Relaxed structures: Cmcm NiB(110) on P21/c HfO2(111)

4 cells of NiB(110) on 1 of HfO2(111), with [1-1-4] along [1-10]; the film is strained by +4.3% and +0.3% in the plane and −2.2% along its normal. The learned potential PET-MAD placed the film on the substrate, for up to three pairs of terminations. DFT then relaxed up to 6 Å on each side of the interface, with the rest of the substrate held and the rest of the film rigid, and the same atoms of each slab alone.

The strained slab of Cmcm NiB(110) alone (32 B and 32 Ni atoms), relaxed in r2SCAN+rVV10:
64
Lattice="7.2577 0 0 -3.0792 6.7073 0 0 0 22.4" pbc="T T F"
Ni 2.959 1.198 6.624
Ni 0.375 2.875 6.624
Ni 5.049 4.552 6.624
Ni 2.465 6.229 6.624
B 1.07 1.093 7.096
B 6.582 1.215 7.064
B 5.743 2.77 7.096
B 3.998 2.892 7.064
B 3.159 4.447 7.096
B 1.414 4.568 7.064
B 0.575 6.124 7.096
B -1.171 6.245 7.064
Ni 4.81 1.262 8.164
Ni 2.226 2.939 8.164
Ni -0.358 4.616 8.164
Ni 4.315 6.293 8.164
Ni 2.447 0.392 9.024
Ni -0.137 2.069 9.025
Ni 4.537 3.746 9.024
Ni 1.952 5.423 9.024
B 6.068 0.383 9.683
B 3.484 2.06 9.683
B 0.9 3.737 9.683
B -1.684 5.414 9.683
B 0.608 0.347 10.047
B 5.282 2.024 10.047
B 2.698 3.701 10.047
B 0.113 5.378 10.047
Ni 4.237 0.342 10.838
Ni 1.653 2.018 10.838
Ni -0.931 3.695 10.838
Ni 3.742 5.372 10.838
Ni 6.577 1.206 11.585
Ni 3.992 2.883 11.585
Ni 1.408 4.56 11.585
Ni -1.176 6.236 11.585
B 2.949 1.194 12.329
B 0.365 2.871 12.329
B 5.038 4.548 12.329
B 2.454 6.224 12.329
B 4.744 1.164 12.696
B 2.159 2.841 12.696
B -0.425 4.517 12.696
B 4.249 6.194 12.696
Ni 1.116 1.167 13.38
Ni 5.789 2.843 13.38
Ni 3.205 4.52 13.38
Ni 0.621 6.197 13.38
Ni 6.007 0.294 14.195
Ni 3.423 1.971 14.195
Ni 0.839 3.648 14.195
Ni -1.746 5.325 14.195
B 2.443 0.39 15.165
B -0.141 2.067 15.165
B 4.533 3.744 15.165
B 1.948 5.421 15.165
B 4.221 0.325 15.317
B 1.637 2.001 15.317
B -0.947 3.678 15.317
B 3.726 5.355 15.317
Ni 0.582 0.328 15.772
Ni 5.255 2.005 15.772
Ni 2.671 3.682 15.772
Ni 0.087 5.359 15.772
